Relaxed structures from a DFT study of an N dangling bond (backed by three Ga) near the interface of Al2O3 on GaN(0001)

They can include metastable forms and reference structures, such as a clean host or a free molecule. Learned potentials proposed many of the starting structures, and made any amorphous part.

A reaction's end (Al52Ga75H5N75O79, charge +1), relaxed in r2SCAN:
286
Lattice="11.4785 0 0 -0.4415 11.47 0 -0.3313 -0.3754 23.6772" pbc="T T T"
N 8.889 2.344 0.017
N 7.879 5.487 0.028
N 0.791 10.095 0.03
N 2.528 4.007 0.082
N 10.966 4.815 0.104
N 6.969 8.555 0.143
N 6.524 0.165 0.225
N 0.347 1.701 0.198
N 4.754 6.265 0.162
N 1.692 7.075 0.241
N 3.904 9.367 0.182
N 10.049 7.837 0.282
N 9.15 10.898 0.265
Ga 5.149 1.475 0.68
Ga 2.178 2.195 0.714
Ga 7.265 3.819 0.697
Ga 2.544 10.627 0.743
Ga 10.577 3.085 0.825
Ga 4.304 4.477 0.753
Ga 1.243 5.266 0.798
Ga 9.59 6.019 0.805
Ga 6.554 6.763 0.769
Ga 3.486 7.578 0.816
Ga 0.347 8.364 0.83
Ga 5.659 9.812 0.828
Ga 10.973 11.336 0.799
Ga 8.248 0.647 0.906
Ga 8.691 9.079 0.881
N 7.413 3.716 2.643
N 5.191 1.439 2.663
N 2.12 2.205 2.677
N 10.515 2.984 2.736
N 4.318 4.489 2.709
N 1.235 5.268 2.737
N 9.622 6.018 2.748
N 6.54 6.783 2.723
N 3.445 7.563 2.75
N 2.544 10.624 2.705
N 10.956 11.379 2.736
N 8.288 0.69 2.796
N 0.359 8.334 2.762
N 8.729 9.095 2.8
N 5.654 9.854 2.76
Ga 5.64 3.208 3.338
Ga 6.498 0.178 3.389
Ga 3.435 0.934 3.351
Ga 0.368 1.694 3.374
Ga 8.741 2.482 3.38
Ga 2.555 3.981 3.367
Ga 10.957 4.768 3.409
Ga 7.854 5.504 3.362
Ga 4.769 6.275 3.361
Ga 1.681 7.05 3.397
Ga 10.067 7.809 3.394
Ga 6.963 8.568 3.409
Ga 3.871 9.357 3.376
Ga 0.802 10.113 3.406
Ga 9.193 10.877 3.414
N 6.522 0.18 5.324
N 3.43 0.936 5.304
N 0.353 1.693 5.32
N 8.747 2.47 5.322
N 5.653 3.223 5.287
N 2.546 3.984 5.319
N 10.95 4.751 5.348
N 7.855 5.511 5.304
N 4.765 6.289 5.308
N 1.669 7.043 5.34
N 10.068 7.808 5.338
N 6.973 8.586 5.345
N 3.871 9.356 5.322
N 0.789 10.106 5.345
N 9.191 10.881 5.35
Ga 4.322 4.5 5.93
Ga -0.08 -0.085 6.003
Ga 8.294 0.68 5.971
Ga 5.19 1.447 5.958
Ga 2.111 2.202 5.982
Ga 10.517 2.963 5.989
Ga 7.413 3.736 5.959
Ga 1.235 5.262 5.998
Ga 9.616 6.025 5.973
Ga 6.536 6.793 5.953
Ga 3.438 7.567 5.956
Ga 0.35 8.321 5.993
Ga 8.751 9.089 5.982
Ga 5.638 9.865 5.968
Ga 2.55 10.628 5.981
N 8.298 0.669 7.915
N 5.179 1.45 7.898
N 2.101 2.2 7.937
N 10.523 2.951 7.942
N 7.42 3.738 7.901
N 4.319 4.51 7.869
N 9.611 6.021 7.917
N 6.547 6.811 7.891
N 3.431 7.573 7.9
N 0.352 8.313 7.941
N 8.77 9.09 7.925
N 5.636 9.879 7.908
N 2.538 10.629 7.925
N -0.069 -0.095 7.953
N 1.223 5.259 7.962
Ga 8.742 2.451 8.548
Ga 5.64 3.234 8.509
Ga 2.577 3.977 8.549
Ga 4.773 6.3 8.49
Ga 6.983 8.614 8.518
Ga 3.867 9.362 8.545
Ga 6.516 0.202 8.56
Ga 3.427 0.932 8.59
Ga 0.355 1.669 8.637
Ga 10.909 4.748 8.583
Ga 7.847 5.527 8.561
Ga 1.682 7.057 8.58
Ga 10.071 7.788 8.59
Ga 0.796 10.083 8.619
Ga 9.199 10.88 8.583
N 5.637 3.256 10.431
N 4.784 6.322 10.409
N 6.994 8.664 10.447
N 6.493 0.249 10.504
N 3.402 0.929 10.543
N 8.743 2.453 10.481
N 2.604 3.976 10.508
N 7.818 5.534 10.518
N 10.074 7.755 10.54
N 3.856 9.376 10.483
N 9.22 10.889 10.527
N 0.352 1.639 10.631
N 10.879 4.745 10.554
N 1.7 7.031 10.56
N 0.806 10.023 10.58
Ga 1.228 5.218 11.004
Ga 10.478 2.93 11.142
Ga 7.396 3.721 11.052
Ga 4.381 4.559 11.068
Ga 6.514 6.868 11.07
Ga 3.492 7.587 11.089
Ga 8.777 9.111 11.091
Ga 5.639 9.921 11.058
Ga 8.283 0.67 11.181
Ga 5.153 1.522 11.169
Ga 2.129 2.216 11.216
Ga 2.542 10.616 11.211
Ga 9.538 6.022 11.272
Ga 0.344 8.241 11.253
Ga -0.508 11.275 11.299
H 8.318 0.621 12.715
O 1.103 5.038 12.836
O 6.583 7.384 12.833
O 4.805 1.938 12.941
O 7.321 3.378 12.877
O 4.774 4.783 12.909
O 3.876 7.501 12.891
O 9.076 8.97 12.921
O 5.345 9.988 12.874
O 1.831 2.466 13.058
O 10.393 3.011 13.079
O 9.032 6.136 13.128
O -0.247 10.721 13.095
O 2.563 10.85 13.096
O 0.227 7.868 13.164
Al 5.603 3.317 13.734
Al 8.14 7.679 13.657
Al 0.5 3.603 13.79
Al 5.293 8.373 13.802
Al 8.73 2.905 13.882
Al 4.019 6.059 13.922
Al 0.837 6.39 13.932
Al 4.179 10.884 13.924
Al 10.571 9.214 14.063
Al 1.133 11.162 14.304
Al 2.823 2.424 14.547
O 8.648 1.34 14.761
O -0.297 5.247 14.82
O 2.417 6.205 14.77
Al 9.336 5.738 14.9
O 6.963 8.62 14.854
O 5.521 0.468 15.009
O 4.103 3.624 14.986
O 4.245 9.415 14.966
O 5.08 6.851 15.062
O 9.651 7.623 15.1
O 0.4 0.803 15.168
O 3.016 0.77 15.236
O 6.636 2.986 15.226
O 8.981 4.016 15.188
O 0.716 9.653 15.236
O 9.438 10.242 15.219
Al 10.131 0.497 15.372
O 1.331 3.17 15.38
Al 7.01 1.181 15.585
O 7.532 5.944 15.647
Al 7.951 9.643 15.943
Al 6.497 7.316 16.12
Al 7.461 4.225 16.282
Al 4.484 0.842 16.488
Al 2.407 6.486 16.519
Al 0.606 1.965 16.634
Al -0.172 5.039 16.618
O 7.249 11.101 16.561
Al 4.345 3.974 16.713
Al 4.059 9.156 16.653
O 10.318 1.392 16.876
O 0.747 6.442 16.948
O 2.569 8.217 16.854
Al 0.983 9.138 16.891
O 9.727 5.826 16.97
Al 9.624 7.612 17.001
O 7.973 8.276 17.087
O 6.13 1.447 17.202
O 3.803 2.38 17.261
O 5.322 8.059 17.345
O 5.919 4.539 17.356
O 3.238 5.22 17.423
O 10.781 8.892 17.434
O -0.076 3.53 17.517
O 3.962 10.755 17.453
O 8.49 3.822 17.778
Al 9.565 2.471 18.021
Al 7.133 0.382 18.073
O 1.505 1.412 18.131
O 1.562 9.873 18.482
Al 9.055 5.368 18.69
O 8.47 1.21 18.776
Al 3.253 2.321 18.93
O 9.698 7.231 19.015
Al 5.064 7.683 19.056
Al 10.263 9.288 19.111
Al 1.524 -0.014 19.216
Al 5.877 4.651 19.17
O 5.896 10.801 19.244
O 2.109 3.686 19.342
Al 4.079 10.662 19.347
O -0.633 11.012 19.303
Al 0.293 3.462 19.391
Al 2.924 5.32 19.367
O 4.643 6.021 19.434
O 3.745 8.82 19.431
O 8.676 10.125 19.355
O 10.543 2.191 19.523
O 10.69 4.953 19.482
O 1.677 6.647 19.474
Al 9.853 0.485 19.644
O 3.387 0.619 19.603
Al 1.943 8.451 19.648
O 4.776 3.296 19.653
O 7.519 5.216 19.699
Al -0.189 6.67 19.808
Al 7.099 9.687 19.846
O 6.495 8.091 19.932
O 0.116 8.51 20.08
O 1.571 -0.266 21.142
O 6.689 2.091 21.31
O 0.529 3.606 21.321
O 3.038 5.132 21.305
O 3.976 10.634 21.324
O 9.295 0.627 21.387
Al 5.202 2.958 21.508
O 5.798 4.772 21.542
O 2.037 8.662 21.472
O 3.403 2.295 21.565
O 8.951 3.87 21.555
Al 7.588 5.148 21.618
O 10.793 6.33 21.559
O 7.219 9.763 21.623
Al 3.164 0.465 21.669
Al 8.322 2.17 21.727
O 8.017 6.923 21.727
O 4.826 7.648 21.747
O 10.018 9.263 21.734
Al 0.473 9.597 21.755
Al 2.227 3.644 21.868
Al 10.609 4.534 21.884
Al 6.623 8.072 21.875
Al 4.469 5.903 21.971
Al 3.663 9.013 22.001
Al 9.63 7.528 22.132
Al 8.748 10.462 22.114
H 6.244 -0.238 22.881
H 0.023 1.328 22.852
H 1.357 6.728 22.898
H 9.239 1.293 23.315
N 5.265 2.854 23.646
N 3.093 0.513 23.65

A reaction's end (Al52Ga75H5N75O79, charge +1), relaxed in r2SCAN:
286
Lattice="11.4785 0 0 -0.4415 11.47 0 -0.3313 -0.3754 23.6772" pbc="T T T"
N 3.442 0.883 0.011
N 7.884 5.487 0.05
N 8.766 2.448 0.132
N 2.548 3.982 0.058
N 10.975 4.763 0.148
N 6.98 8.558 0.146
N 0.809 10.019 0.13
N 6.559 0.169 0.24
N 0.352 1.665 0.23
N 4.763 6.266 0.168
N 3.925 9.366 0.193
N 1.7 7.037 0.272
N 10.053 7.808 0.325
N 9.175 10.883 0.293
Ga 5.183 1.475 0.701
Ga 2.167 2.188 0.733
Ga 7.378 3.73 0.694
Ga 10.495 2.99 0.808
Ga 4.324 4.468 0.754
Ga 1.249 5.217 0.819
Ga 9.591 5.981 0.835
Ga 6.574 6.75 0.777
Ga 3.495 7.568 0.83
Ga 5.689 9.824 0.842
Ga 2.562 10.608 0.787
Ga 10.982 11.312 0.838
Ga 8.319 0.722 0.871
Ga 0.346 8.303 0.902
Ga 8.697 9.077 0.903
N 5.193 1.437 2.675
N 2.119 2.194 2.69
N 10.508 2.961 2.747
N 7.399 3.72 2.681
N 4.313 4.482 2.71
N 6.538 6.781 2.733
N 2.55 10.613 2.734
N 8.295 0.683 2.791
N 1.238 5.247 2.754
N 9.617 6 2.775
N 3.443 7.556 2.762
N 0.357 8.305 2.815
N 8.728 9.082 2.821
N 5.655 9.848 2.771
N 10.96 11.36 2.768
Ga 5.644 3.211 3.347
Ga 6.514 0.177 3.384
Ga 3.44 0.929 3.362
Ga 0.359 1.686 3.382
Ga 8.728 2.476 3.391
Ga 2.558 3.967 3.38
Ga 10.95 4.739 3.409
Ga 7.84 5.49 3.378
Ga 4.77 6.266 3.366
Ga 1.685 7.025 3.419
Ga 10.054 7.789 3.42
Ga 6.96 8.56 3.421
Ga 3.879 9.346 3.392
Ga 0.801 10.096 3.426
Ga 9.181 10.874 3.421
N 6.512 0.174 5.327
N 3.421 0.927 5.313
N 0.342 1.684 5.332
N 8.73 2.463 5.34
N 5.638 3.218 5.301
N 2.538 3.974 5.332
N 7.839 5.507 5.325
N 4.756 6.281 5.316
N 3.865 9.345 5.335
N 10.938 4.741 5.355
N 1.664 7.029 5.358
N 10.052 7.797 5.36
N 6.959 8.579 5.359
N 0.78 10.093 5.36
N 9.175 10.872 5.361
Ga 4.313 4.493 5.939
Ga 8.279 0.674 5.978
Ga 5.183 1.442 5.959
Ga 2.099 2.191 5.985
Ga 10.499 2.954 5.989
Ga 7.396 3.731 5.972
Ga 1.219 5.25 6.002
Ga 9.6 6.013 5.981
Ga 6.522 6.788 5.968
Ga 3.43 7.556 5.967
Ga 0.338 8.307 5.998
Ga 8.735 9.082 5.992
Ga 5.63 9.863 5.975
Ga 2.541 10.617 5.982
Ga 10.942 11.373 6
N -0.092 -0.108 7.947
N 8.273 0.664 7.926
N 5.162 1.449 7.901
N 2.082 2.191 7.942
N 10.495 2.946 7.945
N 7.392 3.735 7.921
N 4.303 4.507 7.88
N 9.586 6.014 7.927
N 6.522 6.811 7.911
N 3.414 7.566 7.912
N 0.331 8.301 7.946
N 8.744 9.082 7.936
N 5.618 9.881 7.918
N 2.521 10.618 7.923
N 1.199 5.253 7.966
Ga 5.613 3.227 8.525
Ga 2.557 3.976 8.535
Ga 4.752 6.294 8.507
Ga 6.957 8.615 8.532
Ga 3.85 9.357 8.546
Ga 6.492 0.202 8.572
Ga 3.414 0.917 8.574
Ga 0.323 1.658 8.614
Ga 8.715 2.445 8.551
Ga 10.883 4.742 8.579
Ga 7.823 5.526 8.573
Ga 1.662 7.05 8.581
Ga 10.047 7.782 8.591
Ga 0.776 10.074 8.607
Ga 9.175 10.873 8.58
N 4.753 6.317 10.433
N 6.451 0.265 10.522
N 3.385 0.908 10.526
N 8.705 2.45 10.489
N 5.595 3.248 10.46
N 2.578 3.976 10.489
N 7.783 5.536 10.537
N 10.042 7.754 10.542
N 6.955 8.673 10.465
N 3.833 9.374 10.482
N 9.189 10.884 10.52
N 0.304 1.625 10.601
N 10.844 4.743 10.552
N 1.676 7.026 10.565
N 0.781 10.013 10.562
Ga 1.196 5.211 10.984
Ga 2.091 2.194 11.113
Ga 10.442 2.925 11.126
Ga 7.362 3.72 11.055
Ga 4.343 4.557 11.085
Ga 6.481 6.878 11.085
Ga 3.464 7.594 11.09
Ga 8.746 9.112 11.09
Ga 5.6 9.939 11.081
Ga 8.254 0.662 11.187
Ga 5.098 1.524 11.194
Ga 0.314 8.237 11.249
Ga 2.511 10.599 11.203
Ga 9.509 6.026 11.277
Ga -0.537 11.256 11.278
H 8.287 0.567 12.713
O 1.067 4.994 12.816
O 1.848 2.388 12.938
O 7.275 3.367 12.881
O 4.738 4.783 12.946
O 6.523 7.406 12.855
O 3.856 7.56 12.899
O 9.027 8.968 12.921
O 5.279 10.067 12.891
O 4.659 1.989 13
O 10.38 3.012 13.072
O 8.988 6.157 13.141
O 0.19 7.823 13.141
O -0.278 10.639 13.055
O 2.509 10.822 13.081
Al 0.567 3.489 13.676
Al 8.087 7.694 13.661
Al 5.597 3.334 13.783
Al 5.256 8.462 13.81
Al 8.708 2.953 13.891
Al 4.038 6.115 13.898
Al 0.834 6.358 13.9
Al 4.094 10.976 13.986
Al 10.529 9.184 14.057
Al 2.975 2.333 14.335
Al 1.076 11.083 14.273
O 8.612 1.355 14.696
O 2.43 6.16 14.718
O -0.305 5.359 14.872
Al 9.347 5.785 14.899
O 6.931 8.656 14.863
O 5.542 0.525 15.034
O 0.372 0.83 14.998
O 4.254 9.491 14.996
O 4.156 3.52 15.056
O 5.036 6.89 15.103
O 9.589 7.673 15.114
O 3.102 0.71 15.163
O 6.677 3.019 15.242
O 1.441 3.159 15.201
O 8.964 4.081 15.181
O 0.656 9.56 15.22
O 9.416 10.289 15.198
Al 10.12 0.55 15.272
Al 7.028 1.219 15.597
O 7.523 5.997 15.72
Al 7.935 9.697 15.923
Al 6.468 7.366 16.138
Al 7.459 4.266 16.303
Al 0.605 2.092 16.401
Al 2.523 6.509 16.439
Al 4.492 0.896 16.524
Al -0.12 5.244 16.645
O 7.252 11.146 16.569
O 10.301 1.628 16.669
Al 4.095 9.218 16.678
Al 4.316 3.92 16.771
O 0.789 6.756 16.807
O 2.696 8.201 16.785
Al 0.931 8.767 16.794
O 9.755 5.92 17.028
Al 9.541 7.689 17.015
O 7.926 8.368 17.117
O 6.164 1.496 17.231
O 0.161 3.706 17.438
O 5.903 4.519 17.395
O 3.19 5.207 17.42
O 5.34 8.111 17.382
O 3.83 2.354 17.451
O 10.718 8.933 17.454
O 3.969 10.806 17.509
O 1.446 1.251 17.645
O 8.527 3.866 17.78
Al 9.549 2.473 17.977
Al 7.155 0.413 18.09
O 1.526 9.685 18.356
Al 1.606 -0.088 18.619
O 8.558 1.181 18.745
Al 9.077 5.4 18.716
O 9.697 7.285 19.104
Al 5.09 7.702 19.084
Al 3.47 2.346 19.197
Al 5.935 4.663 19.207
Al 10.325 9.273 19.161
Al 0.349 3.532 19.313
O 5.934 10.822 19.271
O 10.656 2.21 19.38
O 2.189 3.631 19.375
O 10.729 4.995 19.431
Al 2.931 5.33 19.36
O 4.66 6.019 19.417
O 8.798 10.189 19.405
Al 4.094 10.663 19.386
O -0.426 11.077 19.448
O 1.66 6.633 19.455
O 3.75 8.834 19.456
O 3.161 0.52 19.56
Al 9.951 0.533 19.674
O 7.561 5.231 19.727
Al 1.951 8.435 19.658
O 4.941 3.256 19.759
Al 7.186 9.714 19.843
Al -0.203 6.675 19.874
O 6.532 8.131 19.934
O 0.15 8.505 20.15
H 0.839 -0.038 20.785
O 0.544 3.635 21.284
O 3.07 5.133 21.289
O 3.934 10.671 21.319
O 9.425 0.655 21.416
O 6.792 2.052 21.377
O 3.397 2.249 21.446
O 2.067 8.665 21.488
O 1.424 -0.273 21.551
Al 5.338 2.952 21.625
O 8.993 3.853 21.584
O 5.839 4.79 21.566
O 10.798 6.305 21.6
O 7.288 9.783 21.62
Al 7.631 5.138 21.679
O 8.027 6.924 21.741
O 4.851 7.658 21.73
Al 3.128 0.46 21.765
Al 2.239 3.645 21.844
O 10.047 9.234 21.793
Al 8.404 2.13 21.93
Al 6.657 8.094 21.885
Al 0.465 9.443 21.909
Al 10.632 4.502 21.954
Al 4.496 5.906 21.989
Al 3.693 9.019 22.022
Al 9.625 7.501 22.185
Al 8.806 10.492 22.154
H 6.274 -0.222 22.897
H -0.01 1.266 22.888
H 1.349 6.686 22.93
N 5.274 2.856 23.645

A reaction's end (Al52Ga75H5N75O79, charge +1), relaxed in r2SCAN:
286
Lattice="11.4785 0 0 -0.4415 11.47 0 -0.3313 -0.3754 23.6772" pbc="T T T"
N 7.872 5.509 0.024
N 0.805 10.084 0.022
N 8.756 2.46 0.083
N 2.534 4.005 0.088
N 10.963 4.79 0.111
N 6.98 8.576 0.128
N 6.551 0.18 0.22
N 0.362 1.692 0.185
N 4.76 6.272 0.152
N 1.697 7.063 0.246
N 3.919 9.37 0.187
N 10.06 7.835 0.281
N 9.174 10.897 0.269
Ga 5.171 1.489 0.677
Ga 2.191 2.202 0.738
Ga 7.354 3.758 0.685
Ga 4.324 4.48 0.75
Ga 2.558 10.628 0.747
Ga 8.306 0.735 0.844
Ga 10.493 3.021 0.764
Ga 1.234 5.249 0.805
Ga 9.587 6.008 0.803
Ga 6.563 6.766 0.761
Ga 3.494 7.577 0.817
Ga 0.358 8.355 0.834
Ga 5.68 9.837 0.828
Ga 10.993 11.333 0.797
Ga 8.698 9.076 0.89
N 5.197 1.448 2.66
N 2.128 2.208 2.688
N 10.514 2.975 2.706
N 7.408 3.735 2.666
N 4.32 4.497 2.707
N 1.237 5.269 2.741
N 9.624 6.02 2.746
N 6.542 6.797 2.718
N 2.55 10.628 2.705
N 10.967 11.381 2.729
N 8.301 0.698 2.763
N 3.448 7.568 2.75
N 0.365 8.336 2.764
N 8.736 9.097 2.802
N 5.661 9.862 2.758
Ga 5.649 3.221 3.336
Ga 6.52 0.192 3.369
Ga 3.447 0.938 3.353
Ga 0.365 1.703 3.364
Ga 8.739 2.49 3.369
Ga 2.562 3.987 3.368
Ga 10.953 4.754 3.389
Ga 7.85 5.509 3.359
Ga 4.775 6.281 3.357
Ga 1.684 7.05 3.397
Ga 10.072 7.808 3.393
Ga 6.967 8.575 3.407
Ga 3.88 9.362 3.373
Ga 0.808 10.117 3.406
Ga 9.192 10.891 3.398
N 6.528 0.187 5.313
N 3.434 0.939 5.305
N 0.356 1.697 5.316
N 8.75 2.474 5.319
N 5.652 3.228 5.291
N 2.549 3.988 5.32
N 10.951 4.751 5.337
N 7.857 5.521 5.306
N 4.768 6.294 5.307
N 1.672 7.046 5.34
N 10.072 7.811 5.337
N 6.976 8.592 5.344
N 3.875 9.361 5.321
N 0.793 10.111 5.345
N 9.195 10.886 5.34
Ga 4.324 4.504 5.929
Ga -0.078 -0.08 5.997
Ga 8.298 0.685 5.963
Ga 5.196 1.451 5.953
Ga 2.114 2.205 5.977
Ga 10.517 2.966 5.982
Ga 7.416 3.741 5.95
Ga 1.233 5.264 5.991
Ga 9.619 6.027 5.965
Ga 6.539 6.799 5.95
Ga 3.441 7.571 5.953
Ga 0.354 8.325 5.99
Ga 8.755 9.096 5.975
Ga 5.642 9.874 5.961
Ga 2.554 10.633 5.98
N 8.3 0.673 7.912
N 5.181 1.454 7.898
N 2.103 2.203 7.936
N 10.525 2.954 7.941
N 7.422 3.742 7.896
N 4.319 4.514 7.871
N 9.614 6.025 7.913
N 6.547 6.816 7.891
N 3.432 7.578 7.901
N 0.354 8.318 7.942
N 8.773 9.096 7.922
N 5.637 9.884 7.906
N 2.54 10.634 7.927
N -0.067 -0.09 7.952
N 1.224 5.263 7.96
Ga 8.742 2.455 8.541
Ga 5.642 3.239 8.504
Ga 2.577 3.98 8.546
Ga 4.774 6.304 8.488
Ga 6.985 8.619 8.512
Ga 3.868 9.367 8.544
Ga 6.519 0.206 8.556
Ga 3.428 0.937 8.589
Ga 0.358 1.674 8.634
Ga 10.91 4.752 8.577
Ga 7.849 5.53 8.553
Ga 1.683 7.06 8.576
Ga 10.072 7.792 8.584
Ga 0.797 10.089 8.617
Ga 9.2 10.885 8.579
N 5.638 3.261 10.428
N 4.783 6.325 10.41
N 6.995 8.666 10.443
N 6.495 0.25 10.504
N 3.401 0.935 10.547
N 8.741 2.457 10.478
N 2.602 3.978 10.511
N 7.818 5.536 10.513
N 10.075 7.759 10.539
N 3.855 9.38 10.487
N 9.22 10.894 10.527
N 0.353 1.645 10.635
N 10.878 4.748 10.551
N 1.698 7.035 10.561
N 0.806 10.029 10.584
Ga 1.226 5.221 11.001
Ga 10.475 2.934 11.137
Ga 7.396 3.725 11.051
Ga 4.38 4.562 11.065
Ga 6.514 6.87 11.061
Ga 3.49 7.589 11.087
Ga 8.777 9.115 11.085
Ga 5.64 9.921 11.052
Ga 8.284 0.676 11.178
Ga 5.157 1.526 11.164
Ga 2.129 2.222 11.225
Ga 0.343 8.246 11.249
Ga 2.542 10.623 11.215
Ga 9.537 6.024 11.262
Ga -0.509 11.282 11.297
H 8.325 0.642 12.716
O 1.092 5.041 12.836
O 6.581 7.379 12.829
O 4.823 1.935 12.934
O 7.321 3.389 12.88
O 4.756 4.778 12.913
O 3.865 7.495 12.893
O 9.072 8.975 12.92
O 5.351 9.974 12.873
O 1.821 2.474 13.077
O 10.381 3.015 13.078
O 9.026 6.137 13.123
O -0.251 10.731 13.099
O 2.562 10.864 13.109
O 0.225 7.88 13.17
Al 8.137 7.68 13.648
Al 5.595 3.32 13.729
Al 0.482 3.609 13.791
Al 5.289 8.355 13.797
Al 8.725 2.903 13.883
Al 4.001 6.052 13.925
Al 0.828 6.394 13.928
Al 4.185 10.86 13.913
Al 10.566 9.224 14.055
Al 1.118 11.19 14.308
Al 2.788 2.449 14.582
O 8.635 1.349 14.793
O -0.312 5.256 14.816
O 2.401 6.201 14.778
Al 9.324 5.734 14.889
O 6.957 8.607 14.856
O 5.481 0.467 15.01
O 4.091 3.621 15.002
O 4.243 9.399 14.964
O 5.074 6.837 15.058
O 9.646 7.616 15.095
O 0.347 0.829 15.164
O 6.624 2.991 15.226
O 8.984 4.008 15.198
O 0.71 9.687 15.25
O 9.42 10.228 15.228
O 2.957 0.796 15.27
Al 10.096 0.48 15.405
O 1.292 3.187 15.405
Al 6.975 1.185 15.579
O 7.529 5.935 15.645
Al 7.929 9.637 15.949
Al 6.488 7.3 16.115
Al 7.454 4.223 16.289
Al 4.444 0.839 16.49
Al 2.394 6.458 16.533
Al 0.586 1.929 16.646
Al -0.195 4.996 16.608
O 7.221 11.098 16.56
Al 4.354 3.963 16.73
Al 4.048 9.136 16.651
O 2.549 8.197 16.848
Al 0.992 9.162 16.896
O 10.298 1.269 16.975
O 9.721 5.826 16.981
O 0.754 6.352 17.003
Al 9.625 7.609 16.976
O 7.975 8.27 17.092
O 6.096 1.453 17.191
O 3.785 2.379 17.284
O 5.319 8.045 17.342
O 5.926 4.531 17.375
O 3.26 5.216 17.435
O 10.801 8.861 17.435
O 3.95 10.741 17.443
O -0.165 3.47 17.507
O 8.479 3.824 17.784
Al 9.569 2.492 18.018
Al 7.097 0.396 18.064
O 1.472 1.39 18.136
O 1.585 9.865 18.49
Al 9.058 5.372 18.697
O 8.43 1.224 18.777
Al 3.292 2.329 18.974
O 9.714 7.238 19.04
Al 5.075 7.671 19.057
Al 10.271 9.215 19.125
Al 1.54 -0.027 19.22
Al 5.894 4.644 19.199
O 5.887 10.798 19.232
O 2.103 3.675 19.328
O 8.681 10.133 19.291
Al 4.071 10.648 19.341
O -0.607 10.946 19.309
Al 9.867 0.422 19.415
Al 0.293 3.425 19.395
Al 2.935 5.305 19.369
O 4.655 6.013 19.448
O 3.756 8.808 19.417
O 10.546 2.137 19.529
O 10.702 4.931 19.467
O 1.702 6.632 19.485
O 3.383 0.607 19.595
Al 1.963 8.433 19.649
O 4.794 3.282 19.67
O 7.534 5.229 19.709
Al -0.16 6.641 19.803
Al 7.105 9.69 19.806
O 6.507 8.098 19.924
O 0.147 8.482 20.086
O 1.562 -0.261 21.154
O 6.701 2.046 21.315
O 0.526 3.568 21.323
O 3.048 5.112 21.302
O 3.976 10.629 21.317
O 9.448 0.628 21.388
O 3.398 2.283 21.547
O 5.813 4.765 21.527
O 2.063 8.658 21.469
Al 5.22 2.943 21.551
O 8.953 3.881 21.566
Al 7.595 5.173 21.643
O 10.813 6.305 21.554
O 7.246 9.801 21.583
Al 3.167 0.458 21.686
H 10.319 0.975 21.651
O 8.031 6.947 21.715
O 4.842 7.65 21.736
O 10.032 9.236 21.703
Al 0.503 9.577 21.757
Al 8.267 2.245 21.913
Al 2.231 3.634 21.884
Al 10.62 4.521 21.908
Al 6.635 8.091 21.87
Al 4.479 5.899 21.965
Al 3.681 9.012 22.014
Al 9.653 7.501 22.135
Al 8.774 10.387 22.156
H 6.243 -0.222 22.876
H 0.17 1.331 22.851
H 1.362 6.713 22.903
N 5.27 2.87 23.638
N 3.101 0.515 23.655
